Relaxed structures from a DFT study of these cases:
- bis(cyclopentadienyl)dihydridomolybdenum adsorbed on bare Co(0001)
- the reaction MoCp2H2 → MoH(C5H5)2* + H* (MoCp2H2 = bis(cyclopentadienyl)dihydridomolybdenum) on bare Co(0001)
- the reaction MoCp2H2 → C10H11Mo* + H* (by C-H scission; MoCp2H2 = bis(cyclopentadienyl)dihydridomolybdenum) on bare Co(0001)

They can include metastable forms and reference structures, such as a clean host or a free molecule. Learned potentials proposed many of the starting structures, and made any amorphous part.

A slab (C10Co64H12Mo, net moment 114.6 μB), relaxed in r2SCAN+rVV10 with the first 32 atoms held:
87
Lattice="9.8533 0 0 -4.9267 8.5332 0 0 0 27.5" pbc="T T F"
Co 0 1.422 6
Co 2.463 1.422 6
Co 4.927 1.422 6
Co 7.39 1.422 6
Co -1.232 3.556 6
Co 1.232 3.556 6
Co 3.695 3.556 6
Co 6.158 3.556 6
Co -2.463 5.689 6
Co 0 5.689 6
Co 2.463 5.689 6
Co 4.927 5.689 6
Co -3.695 7.822 6
Co -1.232 7.822 6
Co 1.232 7.822 6
Co 3.695 7.822 6
Co 1.232 0.711 8.001
Co 3.695 0.711 8.001
Co 6.158 0.711 8.001
Co 8.622 0.711 8.001
Co 0 2.844 8.001
Co 2.463 2.844 8.001
Co 4.927 2.844 8.001
Co 7.39 2.844 8.001
Co -1.232 4.978 8.001
Co 1.232 4.978 8.001
Co 3.695 4.978 8.001
Co 6.158 4.978 8.001
Co -2.463 7.111 8.001
Co 0 7.111 8.001
Co 2.463 7.111 8.001
Co 4.927 7.111 8.001
Co 4.913 1.419 10.05
Co 3.691 3.554 10.04
Co 6.159 3.557 10.05
Co 1.222 7.827 10.043
Co 0.013 1.416 10.083
Co 2.44 1.415 10.084
Co 7.39 1.429 10.055
Co -1.238 3.558 10.057
Co 1.22 3.562 10.054
Co -2.465 5.712 10.077
Co -0.003 5.688 10.06
Co 2.457 5.69 10.051
Co 4.925 5.7 10.05
Co -3.687 7.829 10.136
Co -1.25 7.814 10.091
Co 3.697 7.827 10.054
Co 3.696 0.72 11.972
Co 6.163 0.714 11.964
Co 8.608 0.723 11.974
Co -0.004 2.848 11.987
Co 2.455 2.86 11.956
Co 4.928 2.854 11.963
Co 7.39 2.852 11.993
Co -1.236 4.979 11.986
Co 1.232 4.979 11.987
Co 3.685 4.965 11.957
Co 6.159 4.97 11.953
Co 0.011 7.098 11.977
Co 2.442 7.114 11.958
Co 4.905 7.101 11.991
Co 1.217 0.712 12.15
Co -2.447 7.116 12.153
H 0.943 0.649 13.873
H 4.408 0.905 13.9
H 4.168 6.868 13.862
H -2.236 7.164 13.885
H 2.431 2.631 14.53
H 6.156 5.175 14.555
C 3.775 0.869 14.789
C 4.794 6.929 14.758
C 2.782 1.815 15.149
Mo -3.116 8.173 15.074
C 5.783 5.994 15.156
H 8.794 0.141 15.802
C 4.596 7.879 15.802
C -0.99 8.465 15.849
H -0.269 7.664 15.878
C 2.306 1.479 16.429
C -3.632 6.35 16.443
C 3.027 0.325 16.871
C 5.482 7.506 16.851
H 1.525 1.994 16.968
H -2.861 5.85 17.009
H -4.286 8.005 17.803
H -2.012 8.373 17.827

A slab (C10Co64H12Mo, net moment 114.5 μB), relaxed in r2SCAN+rVV10 with the first 32 atoms held:
87
Lattice="9.8533 0 0 -4.9267 8.5332 0 0 0 27.5" pbc="T T F"
Co 0 1.422 6
Co 2.463 1.422 6
Co 4.927 1.422 6
Co 7.39 1.422 6
Co -1.232 3.556 6
Co 1.232 3.556 6
Co 3.695 3.556 6
Co 6.158 3.556 6
Co -2.463 5.689 6
Co 0 5.689 6
Co 2.463 5.689 6
Co 4.927 5.689 6
Co -3.695 7.822 6
Co -1.232 7.822 6
Co 1.232 7.822 6
Co 3.695 7.822 6
Co 1.232 0.711 8.001
Co 3.695 0.711 8.001
Co 6.158 0.711 8.001
Co 8.622 0.711 8.001
Co 0 2.844 8.001
Co 2.463 2.844 8.001
Co 4.927 2.844 8.001
Co 7.39 2.844 8.001
Co -1.232 4.978 8.001
Co 1.232 4.978 8.001
Co 3.695 4.978 8.001
Co 6.158 4.978 8.001
Co -2.463 7.111 8.001
Co 0 7.111 8.001
Co 2.463 7.111 8.001
Co 4.927 7.111 8.001
Co 2.467 1.425 10.046
Co 4.926 5.684 10.046
Co -3.682 7.815 10.033
Co -0.009 1.419 10.058
Co 4.937 1.444 10.101
Co 7.389 1.423 10.083
Co 6.145 3.536 10.101
Co -1.244 3.554 10.052
Co 1.241 3.55 10.055
Co 3.698 3.554 10.133
Co -2.464 5.681 10.056
Co 0.003 5.687 10.056
Co 2.472 5.683 10.055
Co -1.225 7.827 10.056
Co 1.227 7.834 10.052
Co 3.694 7.832 10.058
Co 1.222 0.687 11.945
Co 0.004 2.852 11.946
Co 2.458 7.104 11.946
Co 4.943 7.132 11.945
Co 3.697 0.701 11.973
Co 6.153 0.704 12.037
Co 8.621 0.711 12.028
Co 2.43 2.783 12.04
Co 7.393 2.853 12.037
Co -1.227 4.974 11.98
Co 1.238 4.974 11.968
Co 3.732 5.037 12.04
Co 6.168 4.981 11.973
Co -2.458 7.108 11.971
Co 0.005 7.109 11.98
Co 4.914 2.852 12.243
H 5.856 0.484 13.676
H 7.434 3.22 13.677
C 3.63 2.745 13.815
H 2.49 2.854 13.822
C 4.364 4.018 13.815
H 3.7 4.95 13.821
H 9.201 0.377 14.029
Mo 6.489 1.942 14.475
C 8.509 0.777 14.771
C 4.169 1.952 14.949
C 5.321 3.947 14.948
H -0.525 2.818 15.156
H 2.225 7.581 15.16
H 3.712 1.036 15.298
H 5.886 4.801 15.297
C 7.479 0.041 15.429
C 8.632 2.037 15.427
C 4.939 2.838 15.758
C 6.985 0.837 16.486
C 7.697 2.07 16.484
H 5.156 2.713 16.809
H 6.186 0.563 17.158
H 7.536 2.899 17.156

A slab (C10Co64H12Mo, net moment 114.4 μB), relaxed in r2SCAN+rVV10 with the first 32 atoms held:
87
Lattice="9.8533 0 0 -4.9267 8.5332 0 0 0 27.5" pbc="T T F"
Co 0 1.422 6
Co 2.463 1.422 6
Co 4.927 1.422 6
Co 7.39 1.422 6
Co -1.232 3.556 6
Co 1.232 3.556 6
Co 3.695 3.556 6
Co 6.158 3.556 6
Co -2.463 5.689 6
Co 0 5.689 6
Co 2.463 5.689 6
Co 4.927 5.689 6
Co -3.695 7.822 6
Co -1.232 7.822 6
Co 1.232 7.822 6
Co 3.695 7.822 6
Co 1.232 0.711 8.001
Co 3.695 0.711 8.001
Co 6.158 0.711 8.001
Co 8.622 0.711 8.001
Co 0 2.844 8.001
Co 2.463 2.844 8.001
Co 4.927 2.844 8.001
Co 7.39 2.844 8.001
Co -1.232 4.978 8.001
Co 1.232 4.978 8.001
Co 3.695 4.978 8.001
Co 6.158 4.978 8.001
Co -2.463 7.111 8.001
Co 0 7.111 8.001
Co 2.463 7.111 8.001
Co 4.927 7.111 8.001
Co -0.003 1.441 10.033
Co 2.464 1.429 10.046
Co 7.382 1.429 10.045
Co 4.922 1.432 10.134
Co -1.243 3.564 10.056
Co 1.235 3.564 10.056
Co 3.715 3.559 10.1
Co 6.13 3.559 10.102
Co -2.475 5.684 10.052
Co -0.004 5.697 10.055
Co 2.468 5.684 10.051
Co 4.923 5.691 10.084
Co -3.706 7.821 10.058
Co -1.235 7.839 10.055
Co 1.227 7.839 10.054
Co 3.7 7.82 10.057
Co 1.203 0.716 11.946
Co 8.645 0.717 11.943
Co -2.458 7.113 11.948
Co 2.452 7.114 11.945
Co 3.622 0.717 12.041
Co 6.226 0.717 12.041
Co -0.003 2.853 11.969
Co 2.453 2.854 11.972
Co 7.394 2.854 11.972
Co -1.236 4.987 11.98
Co 1.229 4.988 11.978
Co 3.683 4.979 12.037
Co 6.166 4.979 12.039
Co -0.003 7.123 11.969
Co 4.923 7.113 12.029
Co 4.924 2.832 12.247
H 3.348 4.822 13.676
H 6.503 4.832 13.678
H 3.716 0.729 13.824
H 6.134 0.727 13.82
C 4.191 1.77 13.817
C 5.662 1.77 13.815
H 4.909 7.78 14.031
Mo 4.925 4.646 14.477
C 4.913 6.98 14.773
C 6.08 2.633 14.948
C 3.777 2.634 14.952
H -2.762 6.68 15.157
H 2.738 6.655 15.159
H 2.755 2.695 15.304
H 7.103 2.696 15.296
C 3.764 6.449 15.429
C 6.069 6.462 15.428
C 4.93 2.856 15.76
C 4.21 5.626 16.486
C 5.634 5.633 16.485
H 4.932 3.106 16.81
H 3.576 5.068 17.159
H 6.274 5.083 17.157

A slab (C10Co64H12Mo, net moment 114.5 μB), relaxed in r2SCAN+rVV10 with the first 32 atoms held:
87
Lattice="9.8533 0 0 -4.9267 8.5332 0 0 0 27.5" pbc="T T F"
Co 0 1.422 6
Co 2.463 1.422 6
Co 4.927 1.422 6
Co 7.39 1.422 6
Co -1.232 3.556 6
Co 1.232 3.556 6
Co 3.695 3.556 6
Co 6.158 3.556 6
Co -2.463 5.689 6
Co 0 5.689 6
Co 2.463 5.689 6
Co 4.927 5.689 6
Co -3.695 7.822 6
Co -1.232 7.822 6
Co 1.232 7.822 6
Co 3.695 7.822 6
Co 1.232 0.711 8.001
Co 3.695 0.711 8.001
Co 6.158 0.711 8.001
Co 8.622 0.711 8.001
Co 0 2.844 8.001
Co 2.463 2.844 8.001
Co 4.927 2.844 8.001
Co 7.39 2.844 8.001
Co -1.232 4.978 8.001
Co 1.232 4.978 8.001
Co 3.695 4.978 8.001
Co 6.158 4.978 8.001
Co -2.463 7.111 8.001
Co 0 7.111 8.001
Co 2.463 7.111 8.001
Co 4.927 7.111 8.001
Co 4.918 1.426 10.041
Co 7.391 1.426 10.041
Co 0.017 1.421 10.108
Co 2.438 1.421 10.107
Co -1.22 3.55 10.063
Co 1.227 3.562 10.084
Co 3.675 3.55 10.064
Co 6.154 3.564 10.051
Co -2.471 5.693 10.057
Co -0.004 5.69 10.056
Co 2.459 5.69 10.055
Co 4.926 5.693 10.057
Co -3.699 7.846 10.094
Co -1.238 7.82 10.05
Co 1.228 7.824 10.052
Co 3.694 7.82 10.051
Co 3.712 0.7 11.954
Co 6.155 0.715 11.959
Co 8.599 0.7 11.956
Co 0.008 2.857 12.043
Co 2.448 2.856 12.039
Co 4.928 2.851 11.955
Co 7.382 2.852 11.954
Co -1.237 4.979 11.975
Co 1.228 5.009 11.99
Co 3.694 4.979 11.976
Co 6.155 4.979 11.994
Co -2.468 7.106 11.984
Co 0.001 7.107 11.972
Co 2.456 7.106 11.972
Co 4.925 7.105 11.983
Co 1.229 0.696 12.204
H 1.216 2.302 13.408
H 1.234 0.115 13.892
H 3.882 0.297 14.103
H 8.418 0.285 14.061
H 3.762 3.003 14.221
H -1.356 2.992 14.261
C 3.469 0.895 14.912
C 8.824 0.867 14.886
C -1.02 2.281 15.008
C 3.433 2.311 14.989
Mo 1.213 1.436 15.121
C 2.94 0.346 16.112
C 9.355 0.288 16.071
C 2.85 2.671 16.219
C -0.454 2.608 16.253
H 4.466 7.769 16.302
H -2.011 7.835 16.376
H -0.305 3.606 16.637
H 2.686 3.678 16.568
C -0.166 1.38 16.929
C 2.582 1.46 16.932
H 0.178 1.293 17.944
H 2.233 1.403 17.949

A slab (C10Co64H12Mo, net moment 114.7 μB), relaxed in r2SCAN+rVV10 with the first 32 atoms held:
87
Lattice="9.8533 0 0 -4.9267 8.5332 0 0 0 27.5" pbc="T T F"
Co 0 1.422 6
Co 2.463 1.422 6
Co 4.927 1.422 6
Co 7.39 1.422 6
Co -1.232 3.556 6
Co 1.232 3.556 6
Co 3.695 3.556 6
Co 6.158 3.556 6
Co -2.463 5.689 6
Co 0 5.689 6
Co 2.463 5.689 6
Co 4.927 5.689 6
Co -3.695 7.822 6
Co -1.232 7.822 6
Co 1.232 7.822 6
Co 3.695 7.822 6
Co 1.232 0.711 8.001
Co 3.695 0.711 8.001
Co 6.158 0.711 8.001
Co 8.622 0.711 8.001
Co 0 2.844 8.001
Co 2.463 2.844 8.001
Co 4.927 2.844 8.001
Co 7.39 2.844 8.001
Co -1.232 4.978 8.001
Co 1.232 4.978 8.001
Co 3.695 4.978 8.001
Co 6.158 4.978 8.001
Co -2.463 7.111 8.001
Co 0 7.111 8.001
Co 2.463 7.111 8.001
Co 4.927 7.111 8.001
Co 7.386 1.421 10.048
Co -1.234 3.557 10.048
Co 6.15 3.56 10.048
Co -2.473 5.696 10.047
Co 0 5.695 10.039
Co 1.233 7.819 10.047
Co -0.003 1.424 10.06
Co 2.459 1.431 10.066
Co 4.916 1.426 10.053
Co 1.226 3.551 10.057
Co 3.686 3.577 10.098
Co 2.486 5.677 10.093
Co 4.903 5.687 10.115
Co -3.711 7.818 10.073
Co -1.242 7.831 10.058
Co 3.701 7.828 10.071
Co 1.228 0.709 11.99
Co 3.686 0.715 11.994
Co 6.152 0.714 11.968
Co 8.619 0.725 11.982
Co -0.007 2.841 11.979
Co 4.928 2.839 11.968
Co 7.396 2.835 11.958
Co 2.461 2.853 12.013
Co -1.227 4.98 11.956
Co 1.213 4.977 11.952
Co 6.177 4.97 11.966
Co -2.467 7.12 11.978
Co -0.014 7.119 11.964
Co 2.45 7.124 11.964
Co 4.909 7.111 12.063
Co 3.689 4.975 12.249
H 4.211 6.107 13.579
H 3.392 4.085 13.799
H 6.744 5.06 13.994
H 0.936 4.923 14.234
H 1.957 7.423 14.151
H 5.526 2.688 14.43
C 6.153 4.783 14.867
C 1.528 5.401 15.008
C 2.064 6.713 14.968
C 5.546 3.527 15.115
Mo 3.862 5.193 15.172
C 5.957 5.634 15.985
H -3.49 6.625 16.104
C 1.882 4.802 16.241
C 2.767 6.958 16.167
C 4.953 3.57 16.394
H 3.258 7.88 16.436
H 1.576 3.827 16.583
H 4.427 2.761 16.876
C 5.235 4.863 16.947
C 2.626 5.783 16.973
H 4.995 5.184 17.946
H 2.968 5.672 17.987

A slab (C10Co64H12Mo, net moment 114.5 μB), relaxed in r2SCAN+rVV10 with the first 32 atoms held:
87
Lattice="9.8533 0 0 -4.9267 8.5332 0 0 0 27.5" pbc="T T F"
Co 0 1.422 6
Co 2.463 1.422 6
Co 4.927 1.422 6
Co 7.39 1.422 6
Co -1.232 3.556 6
Co 1.232 3.556 6
Co 3.695 3.556 6
Co 6.158 3.556 6
Co -2.463 5.689 6
Co 0 5.689 6
Co 2.463 5.689 6
Co 4.927 5.689 6
Co -3.695 7.822 6
Co -1.232 7.822 6
Co 1.232 7.822 6
Co 3.695 7.822 6
Co 1.232 0.711 8.001
Co 3.695 0.711 8.001
Co 6.158 0.711 8.001
Co 8.622 0.711 8.001
Co 0 2.844 8.001
Co 2.463 2.844 8.001
Co 4.927 2.844 8.001
Co 7.39 2.844 8.001
Co -1.232 4.978 8.001
Co 1.232 4.978 8.001
Co 3.695 4.978 8.001
Co 6.158 4.978 8.001
Co -2.463 7.111 8.001
Co 0 7.111 8.001
Co 2.463 7.111 8.001
Co 4.927 7.111 8.001
Co 2.466 1.425 10.046
Co 4.926 5.684 10.046
Co -3.682 7.815 10.033
Co -0.009 1.418 10.059
Co 4.937 1.444 10.102
Co 7.389 1.423 10.085
Co 6.145 3.536 10.102
Co -1.244 3.554 10.052
Co 1.241 3.55 10.053
Co 3.698 3.553 10.133
Co -2.465 5.681 10.056
Co 0.002 5.687 10.056
Co 2.472 5.684 10.054
Co -1.225 7.827 10.056
Co 1.226 7.834 10.052
Co 3.694 7.832 10.058
Co 1.221 0.687 11.946
Co 0.003 2.853 11.946
Co 2.459 7.105 11.945
Co 4.943 7.132 11.945
Co 3.697 0.701 11.973
Co 6.152 0.705 12.039
Co 8.621 0.711 12.028
Co 2.43 2.783 12.04
Co 7.394 2.853 12.037
Co -1.228 4.974 11.98
Co 1.239 4.974 11.967
Co 3.732 5.038 12.04
Co 6.168 4.981 11.973
Co -2.458 7.108 11.971
Co 0.005 7.109 11.98
Co 4.912 2.851 12.244
H 5.854 0.489 13.677
H 7.436 3.224 13.674
C 3.63 2.749 13.817
H 2.49 2.856 13.823
C 4.363 4.022 13.813
H 3.698 4.954 13.819
H 9.194 0.374 14.028
Mo 6.489 1.947 14.474
C 8.506 0.778 14.772
C 5.322 3.954 14.945
C 4.172 1.958 14.951
H -0.521 2.817 15.151
H 2.217 7.587 15.166
H 3.715 1.043 15.304
H 5.887 4.809 15.291
C 7.474 0.047 15.432
C 8.634 2.039 15.424
C 4.941 2.847 15.758
C 6.984 0.846 16.487
C 7.7 2.077 16.483
H 5.159 2.726 16.808
H 6.186 0.576 17.162
H 7.543 2.908 17.153

A slab (C10Co64H12Mo, net moment 114.3 μB), relaxed in r2SCAN+rVV10 with the first 32 atoms held:
87
Lattice="9.8533 0 0 -4.9267 8.5332 0 0 0 27.5" pbc="T T F"
Co 0 1.422 6
Co 2.463 1.422 6
Co 4.927 1.422 6
Co 7.39 1.422 6
Co -1.232 3.556 6
Co 1.232 3.556 6
Co 3.695 3.556 6
Co 6.158 3.556 6
Co -2.463 5.689 6
Co 0 5.689 6
Co 2.463 5.689 6
Co 4.927 5.689 6
Co -3.695 7.822 6
Co -1.232 7.822 6
Co 1.232 7.822 6
Co 3.695 7.822 6
Co 1.232 0.711 8.001
Co 3.695 0.711 8.001
Co 6.158 0.711 8.001
Co 8.622 0.711 8.001
Co 0 2.844 8.001
Co 2.463 2.844 8.001
Co 4.927 2.844 8.001
Co 7.39 2.844 8.001
Co -1.232 4.978 8.001
Co 1.232 4.978 8.001
Co 3.695 4.978 8.001
Co 6.158 4.978 8.001
Co -2.463 7.111 8.001
Co 0 7.111 8.001
Co 2.463 7.111 8.001
Co 4.927 7.111 8.001
Co -0.002 1.436 10.036
Co 2.472 1.428 10.047
Co -2.471 5.689 10.042
Co 1.227 7.83 10.049
Co 4.94 1.42 10.134
Co 7.386 1.428 10.06
Co -1.248 3.556 10.065
Co 1.228 3.565 10.054
Co 3.704 3.558 10.079
Co 6.143 3.561 10.087
Co -0.006 5.696 10.059
Co 2.467 5.685 10.065
Co 4.917 5.685 10.073
Co -3.702 7.822 10.052
Co -1.225 7.839 10.067
Co 3.692 7.819 10.064
Co -2.445 7.125 11.944
Co 1.217 0.714 11.952
Co 8.664 0.712 11.957
Co 7.364 2.821 12.01
Co -0.016 2.85 11.971
Co 2.439 2.856 11.97
Co -1.239 4.982 11.973
Co 1.224 4.974 11.978
Co 3.692 4.975 12.042
Co 6.177 5.001 12.011
Co 0.006 7.116 12.009
Co 2.461 7.101 11.987
Co 4.929 7.107 12.003
Co 3.631 0.733 12.056
Co 6.27 0.701 12.117
Co 4.892 2.878 12.131
H 1.262 7.785 13.063
C 5.855 1.917 13.595
H 6.652 4.805 13.598
H 3.986 0.685 13.745
C 4.382 1.777 13.741
H 3.52 4.624 13.69
H 4.918 7.606 14.074
Mo 5.108 4.492 14.466
C 6.337 2.514 14.833
C 4.997 6.807 14.809
C 4.031 2.488 14.993
H 7.38 2.608 15.104
H -2.65 6.617 15.098
H 2.86 6.362 15.274
H 3.042 2.482 15.431
C -3.648 6.34 15.406
C 3.904 6.204 15.498
C 5.239 2.667 15.729
C 4.438 5.387 16.52
C 5.859 5.471 16.463
H 5.313 2.861 16.789
H 6.554 4.943 17.098
H 3.863 4.781 17.203

A slab (C10Co64H12Mo, net moment 114.8 μB), relaxed in r2SCAN+rVV10 with the first 32 atoms held:
87
Lattice="9.8533 0 0 -4.9267 8.5332 0 0 0 27.5" pbc="T T F"
Co 0 1.422 6
Co 2.463 1.422 6
Co 4.927 1.422 6
Co 7.39 1.422 6
Co -1.232 3.556 6
Co 1.232 3.556 6
Co 3.695 3.556 6
Co 6.158 3.556 6
Co -2.463 5.689 6
Co 0 5.689 6
Co 2.463 5.689 6
Co 4.927 5.689 6
Co -3.695 7.822 6
Co -1.232 7.822 6
Co 1.232 7.822 6
Co 3.695 7.822 6
Co 1.232 0.711 8.001
Co 3.695 0.711 8.001
Co 6.158 0.711 8.001
Co 8.622 0.711 8.001
Co 0 2.844 8.001
Co 2.463 2.844 8.001
Co 4.927 2.844 8.001
Co 7.39 2.844 8.001
Co -1.232 4.978 8.001
Co 1.232 4.978 8.001
Co 3.695 4.978 8.001
Co 6.158 4.978 8.001
Co -2.463 7.111 8.001
Co 0 7.111 8.001
Co 2.463 7.111 8.001
Co 4.927 7.111 8.001
Co 0.013 1.433 10.021
Co 2.456 1.423 10.037
Co 4.909 1.439 10.013
Co 1.21 3.57 10.047
Co -3.69 7.817 10.04
Co 3.672 7.831 10.048
Co 7.39 1.446 10.094
Co 6.16 3.514 10.125
Co -1.265 3.552 10.112
Co 3.693 3.566 10.076
Co -2.471 5.678 10.058
Co -0.006 5.693 10.058
Co 2.477 5.696 10.086
Co 4.931 5.679 10.054
Co -1.224 7.821 10.061
Co 1.241 7.812 10.069
Co 1.24 0.688 11.95
Co 2.4 2.829 11.939
Co 4.926 7.124 11.928
Co 3.671 0.711 11.965
Co 6.101 0.725 11.962
Co 8.672 0.735 11.967
Co -0.017 2.852 11.991
Co -1.189 5.01 12.012
Co 1.249 4.986 11.968
Co 3.72 4.976 12.028
Co 6.195 4.953 11.982
Co -2.464 7.116 11.991
Co 4.835 2.774 12.072
Co 0.012 7.137 12.057
Co 2.467 7.15 12.077
Co 7.405 2.882 12.368
H -1.234 6.438 13.024
H 8.659 1.768 13.321
C 4.788 3.893 13.77
C 6.249 4.065 13.926
H 4.074 4.727 13.949
Mo 7.293 0.658 14.061
C 4.474 2.546 14.173
H 6.653 5.03 14.235
H 3.463 2.233 14.41
H 4.727 7.184 14.403
H 2.237 6.149 14.622
C 6.745 2.874 14.663
C 5.624 1.977 14.882
C 3.906 7.602 14.97
C 2.598 7.053 15.09
H 7.515 3.055 15.404
C 8.9 0.237 15.772
H -0.095 0.884 15.867
H 5.413 1.553 15.858
C 1.859 7.885 15.969
H 0.829 7.74 16.254
C 7.642 0.404 16.396
H 7.369 1.214 17.055

A slab (C10Co64H12Mo, net moment 114.5 μB), relaxed in r2SCAN+rVV10 with the first 32 atoms held:
87
Lattice="9.8533 0 0 -4.9267 8.5332 0 0 0 27.5" pbc="T T F"
Co 0 1.422 6
Co 2.463 1.422 6
Co 4.927 1.422 6
Co 7.39 1.422 6
Co -1.232 3.556 6
Co 1.232 3.556 6
Co 3.695 3.556 6
Co 6.158 3.556 6
Co -2.463 5.689 6
Co 0 5.689 6
Co 2.463 5.689 6
Co 4.927 5.689 6
Co -3.695 7.822 6
Co -1.232 7.822 6
Co 1.232 7.822 6
Co 3.695 7.822 6
Co 1.232 0.711 8.001
Co 3.695 0.711 8.001
Co 6.158 0.711 8.001
Co 8.622 0.711 8.001
Co 0 2.844 8.001
Co 2.463 2.844 8.001
Co 4.927 2.844 8.001
Co 7.39 2.844 8.001
Co -1.232 4.978 8.001
Co 1.232 4.978 8.001
Co 3.695 4.978 8.001
Co 6.158 4.978 8.001
Co -2.463 7.111 8.001
Co 0 7.111 8.001
Co 2.463 7.111 8.001
Co 4.927 7.111 8.001
Co 7.397 1.422 10.032
Co -1.228 3.551 10.032
Co 2.428 5.709 10.048
Co 0.001 1.422 10.056
Co 2.452 1.434 10.073
Co 4.921 1.432 10.055
Co 3.696 3.547 10.065
Co 1.242 3.57 10.086
Co 6.143 3.564 10.071
Co -2.474 5.689 10.053
Co 0 5.692 10.078
Co 4.934 5.693 10.066
Co -3.711 7.826 10.074
Co -1.232 7.823 10.055
Co 1.229 7.822 10.077
Co 3.688 7.806 10.086
Co 6.164 0.748 11.933
Co -1.258 4.955 11.933
Co 3.676 4.988 11.905
Co 1.231 0.711 11.987
Co 3.692 0.7 11.971
Co 8.622 0.707 11.968
Co 0.004 2.847 11.968
Co 7.369 2.857 11.951
Co -2.456 7.12 11.972
Co 0.003 7.11 12.033
Co 4.911 2.835 12.084
Co 2.475 2.851 12.08
Co 1.235 4.955 12.085
Co 6.161 4.997 12.08
Co 2.485 7.122 12.081
Co 4.927 7.096 12.085
H 3.785 2.95 13.423
H 5.517 5.926 13.422
C 1.189 6.433 13.754
H 0.224 6.989 13.9
C 1.264 5.026 14.147
C 2.444 7.076 14.141
Mo 4.688 4.416 14.167
H 0.376 4.493 14.47
H 2.458 8.112 14.463
H 6.319 1.904 14.65
H -2.172 4.212 14.634
C 2.499 4.856 14.933
C 3.213 6.096 14.93
C 6.046 2.8 15.184
C 6.767 4.023 15.175
H 2.461 4.177 15.775
H 3.785 6.474 15.767
C 4.909 2.965 16.023
C 6.079 4.947 16.01
H 4.156 2.219 16.224
H 6.369 5.97 16.197
C 4.945 4.284 16.534
H 4.2 4.728 17.176
